Relaxed structures: P-3m1 Pr2O3(0001) on Fd-3m Si(111)

7 cells of Pr2O3(0001) on 7 of Si(111), with [5-1-40] along [2-31]; the film is strained by −1.1% and −1.1% in the plane and +1.6% along its normal. The learned potential PET-MAD placed the film on the substrate, for up to three pairs of terminations. DFT then relaxed up to 6 Å on each side of the interface, with the rest of the substrate held and the rest of the film rigid, and the same atoms of each slab alone.

The interface (7 H, 63 O, 42 Pr and 112 Si atoms), relaxed in r2SCAN+rVV10:
224
Lattice="-1.9202 9.9774 0 -7.6806 -6.6516 0 0 0 57.6" pbc="T T F"
H -5.749 -3.32 7.145
H -7.669 0.006 7.145
H -3.829 0.006 7.145
H -9.589 3.332 7.145
H -5.749 3.332 7.145
H -1.909 3.332 7.145
H -3.829 6.657 7.145
Si -5.752 -3.322 8.639
Si -7.672 0.004 8.639
Si -3.832 0.004 8.639
Si -9.592 3.33 8.639
Si -5.752 3.33 8.639
Si -1.911 3.33 8.639
Si -3.832 6.655 8.639
Si -7.673 -2.215 9.395
Si -3.833 -2.215 9.395
Si -5.753 1.111 9.395
Si -1.913 1.111 9.395
Si -7.673 4.437 9.395
Si -3.833 4.437 9.395
Si -1.912 7.763 9.395
Si -7.671 -2.214 11.744
Si -3.831 -2.214 11.744
Si -5.751 1.112 11.744
Si -1.911 1.112 11.744
Si -7.671 4.438 11.744
Si -3.831 4.438 11.744
Si -1.911 7.764 11.744
Si -7.671 -4.431 12.524
Si -5.751 -1.106 12.524
Si -1.911 -1.106 12.524
Si -7.671 2.22 12.524
Si -3.831 2.22 12.524
Si -5.751 5.546 12.524
Si -1.91 5.546 12.524
Si -7.681 -4.434 14.871
Si -5.76 -1.109 14.871
Si -1.92 -1.109 14.871
Si -7.681 2.217 14.871
Si -3.84 2.217 14.871
Si -5.76 5.543 14.871
Si -1.92 5.543 14.871
Si -5.76 -3.326 15.655
Si -7.681 0 15.655
Si -3.84 0 15.655
Si 0 0 15.655
Si -5.76 3.326 15.655
Si -1.92 3.326 15.655
Si -3.84 6.652 15.655
Si -5.76 -3.326 18.006
Si -7.681 0 18.006
Si -3.84 0 18.006
Si 0 0 18.006
Si -5.76 3.326 18.006
Si -1.92 3.326 18.006
Si -3.84 6.652 18.006
Si -7.681 -2.217 18.79
Si -3.84 -2.217 18.79
Si -5.76 1.109 18.79
Si -1.92 1.109 18.79
Si -7.681 4.434 18.79
Si -3.84 4.434 18.79
Si -1.92 7.76 18.79
Si -7.681 -2.217 21.142
Si -3.84 -2.217 21.142
Si -5.76 1.109 21.142
Si -1.92 1.109 21.142
Si -7.681 4.434 21.142
Si -3.84 4.434 21.142
Si -1.92 7.76 21.142
Si -7.681 -4.434 21.926
Si -5.76 -1.109 21.926
Si -1.92 -1.109 21.926
Si -7.681 2.217 21.926
Si -3.84 2.217 21.926
Si -5.76 5.543 21.926
Si -1.92 5.543 21.926
Si -7.681 -4.434 24.277
Si -5.76 -1.109 24.277
Si -1.92 -1.109 24.277
Si -7.681 2.217 24.277
Si -3.84 2.217 24.277
Si -5.76 5.543 24.277
Si -1.92 5.543 24.277
Si -5.76 -3.326 25.061
Si -7.681 0 25.061
Si -3.84 0 25.061
Si 0 0 25.061
Si -5.76 3.326 25.061
Si -1.92 3.326 25.061
Si -3.84 6.652 25.061
Si -7.677 -6.639 27.415
Si -5.759 -3.327 27.381
Si -7.668 -0.012 27.412
Si -3.858 0.021 27.44
Si -5.731 3.325 27.441
Si -1.929 3.293 27.443
Si -3.855 6.641 27.414
Si -1.921 7.758 28.127
Si -7.682 -2.243 28.163
Si -3.864 -2.206 28.162
Si -7.663 4.45 28.163
Si -5.792 1.119 28.27
Si -1.922 1.075 28.279
Si -3.819 4.449 28.279
Si -7.589 -2.342 30.497
Si -3.967 -2.235 30.495
Si -7.601 4.548 30.498
Si -1.912 7.751 30.452
Si -5.795 1.112 30.665
Si -1.891 1.051 30.678
Si -3.789 4.451 30.676
Si -1.992 -1.288 31.284
Si -7.781 2.364 31.28
Si -1.724 5.552 31.282
Si -3.835 2.205 31.404
Si -7.619 -4.508 31.474
Si -5.837 -1.124 31.475
Si -5.719 5.618 31.474
O -2.047 -1.664 32.929
O -8.083 2.591 32.926
O -1.383 5.694 32.93
Pr -7.982 -2.825 34.177
Pr -4.213 -1.667 34.176
Pr -0.734 -0.096 34.236
Pr -7.396 0.669 34.238
Pr -7.018 4.469 34.176
Pr -3.406 6.05 34.232
Pr -3.844 2.207 34.513
O -5.764 -3.332 34.608
O -5.131 0.363 34.571
O -1.605 2.017 34.558
O -4.802 4.24 34.56
O -1.925 7.751 35.491
O -2.642 -0.294 35.559
O -6.616 2.423 35.562
O -2.282 4.496 35.56
O -7.028 -5.501 35.75
O -7.021 -1.158 35.749
O -5.172 6.633 35.745
Pr -5.77 -3.335 37.131
Pr -5.361 0.405 37.137
Pr -1.532 1.8 37.135
Pr -4.655 4.418 37.134
Pr -2.202 -1.883 37.301
O -3.849 2.207 37.269
Pr -8.214 2.829 37.302
Pr -1.131 5.679 37.302
O -7.946 -3.087 37.868
O -4.465 -1.574 37.865
O -6.815 4.634 37.868
O -0.814 -0.154 38.002
O -7.414 0.761 38.002
O -3.321 6.017 38.002
O -5.769 -3.335 39.711
O -5.221 0.466 39.711
O -1.655 1.891 39.711
O -8.238 2.841 39.711
O -4.672 4.267 39.711
O -1.106 5.692 39.711
O -4.124 8.068 39.711
Pr -7.963 -3.019 40.38
Pr -4.397 -1.593 40.38
Pr -0.831 -0.168 40.38
Pr -7.415 0.782 40.38
Pr -3.849 2.208 40.38
Pr -6.866 4.583 40.38
Pr -3.3 6.009 40.38
O -7.14 -5.077 41.896
O -6.591 -1.276 41.896
O -3.025 0.149 41.896
O -6.043 2.525 41.896
O -2.477 3.95 41.896
O -5.494 6.326 41.896
O -1.928 7.751 41.896
Pr -5.768 -3.335 43.413
Pr -5.219 0.466 43.413
Pr -1.653 1.891 43.413
Pr -8.237 2.841 43.413
Pr -4.671 4.267 43.413
Pr -1.105 5.692 43.413
Pr -4.122 8.068 43.413
O -7.962 -3.019 44.082
O -4.396 -1.594 44.082
O -0.83 -0.168 44.082
O -7.414 0.782 44.082
O -3.848 2.207 44.082
O -6.865 4.583 44.082
O -3.299 6.008 44.082
O -5.768 -3.334 45.869
O -5.22 0.467 45.869
O -1.653 1.892 45.869
O -8.237 2.843 45.869
O -4.671 4.268 45.869
O -1.105 5.693 45.869
O -4.122 8.069 45.869
Pr -7.966 -3.019 46.57
Pr -4.4 -1.594 46.57
Pr -0.834 -0.169 46.57
Pr -7.417 0.781 46.57
Pr -3.851 2.207 46.57
Pr -6.868 4.582 46.57
Pr -3.302 6.008 46.57
O -7.137 -5.07 48.105
O -6.588 -1.269 48.105
O -3.022 0.157 48.105
O -6.04 2.532 48.105
O -2.474 3.957 48.105
O -5.491 6.333 48.105
O -1.925 7.758 48.105
Pr -5.77 -3.335 49.672
Pr -5.221 0.466 49.672
Pr -1.655 1.891 49.672
Pr -8.238 2.841 49.672
Pr -4.672 4.267 49.672
Pr -1.106 5.692 49.672
Pr -4.124 8.068 49.672
O -7.963 -3.018 50.356
O -4.397 -1.593 50.356
O -0.831 -0.167 50.356
O -7.415 0.783 50.356
O -3.849 2.208 50.356
O -6.866 4.584 50.356
O -3.3 6.009 50.356

The strained slab of P-3m1 Pr2O3(0001) alone (63 O and 42 Pr atoms), relaxed in r2SCAN+rVV10:
105
Lattice="-1.9202 9.9774 0 -7.6806 -6.6516 0 0 0 30.24" pbc="T T F"
O -5.78 -3.337 6.777
O -2.215 -1.911 6.777
O -5.232 0.464 6.776
O -1.666 1.889 6.777
O -8.249 2.84 6.777
O -4.683 4.265 6.777
O -1.117 5.69 6.777
Pr -7.975 -3.02 7.447
Pr -4.409 -1.595 7.447
Pr -0.843 -0.169 7.447
Pr -7.427 0.781 7.447
Pr -3.861 2.206 7.447
Pr -6.878 4.582 7.447
Pr -3.312 6.007 7.447
O -7.152 -5.079 8.985
O -6.603 -1.278 8.985
O -3.037 0.147 8.985
O -6.054 2.523 8.985
O -2.489 3.948 8.985
O -5.506 6.324 8.985
O -1.94 7.749 8.985
Pr -5.781 -3.337 10.497
Pr -2.215 -1.912 10.497
Pr -5.232 0.464 10.497
Pr -1.666 1.889 10.497
Pr -8.25 2.839 10.497
Pr -4.684 4.265 10.497
Pr -1.118 5.69 10.497
O -7.975 -3.02 11.173
O -4.409 -1.595 11.173
O -0.843 -0.17 11.173
O -7.426 0.781 11.173
O -3.86 2.206 11.173
O -6.878 4.581 11.173
O -3.312 6.007 11.173
O -5.781 -3.337 12.934
O -2.215 -1.912 12.934
O -5.232 0.464 12.934
O -1.666 1.889 12.934
O -8.25 2.839 12.934
O -4.684 4.265 12.934
O -1.118 5.69 12.934
Pr -7.975 -3.021 13.604
Pr -4.409 -1.595 13.604
Pr -0.843 -0.17 13.604
Pr -7.426 0.78 13.604
Pr -3.86 2.206 13.604
Pr -6.878 4.581 13.604
Pr -3.311 6.006 13.604
O -7.151 -5.079 15.12
O -6.603 -1.278 15.12
O -3.037 0.147 15.12
O -6.054 2.523 15.12
O -2.488 3.948 15.12
O -5.505 6.324 15.12
O -1.94 7.749 15.12
Pr -5.779 -3.337 16.636
Pr -2.213 -1.912 16.636
Pr -5.231 0.464 16.636
Pr -1.665 1.889 16.636
Pr -8.248 2.839 16.636
Pr -4.682 4.265 16.636
Pr -1.116 5.69 16.636
O -7.974 -3.021 17.306
O -4.408 -1.596 17.306
O -0.842 -0.17 17.306
O -7.425 0.78 17.306
O -3.859 2.205 17.306
O -6.877 4.581 17.306
O -3.311 6.006 17.306
O -5.78 -3.336 19.093
O -2.214 -1.91 19.093
O -5.231 0.465 19.093
O -1.665 1.89 19.093
O -8.248 2.841 19.093
O -4.682 4.266 19.093
O -1.116 5.691 19.093
Pr -7.977 -3.022 19.793
Pr -4.411 -1.596 19.793
Pr -0.845 -0.171 19.793
Pr -7.428 0.779 19.793
Pr -3.863 2.205 19.793
Pr -6.88 4.58 19.793
Pr -3.314 6.006 19.793
O -7.149 -5.072 21.329
O -6.6 -1.271 21.329
O -3.034 0.154 21.329
O -6.051 2.53 21.329
O -2.485 3.955 21.329
O -5.503 6.331 21.329
O -1.937 7.756 21.329
Pr -5.781 -3.337 22.896
Pr -2.215 -1.912 22.896
Pr -5.232 0.464 22.896
Pr -1.667 1.889 22.896
Pr -8.25 2.839 22.896
Pr -4.684 4.265 22.896
Pr -1.118 5.69 22.896
O -7.975 -3.02 23.58
O -4.409 -1.595 23.58
O -0.843 -0.169 23.58
O -7.426 0.781 23.58
O -3.86 2.206 23.58
O -6.878 4.582 23.58
O -3.312 6.007 23.58
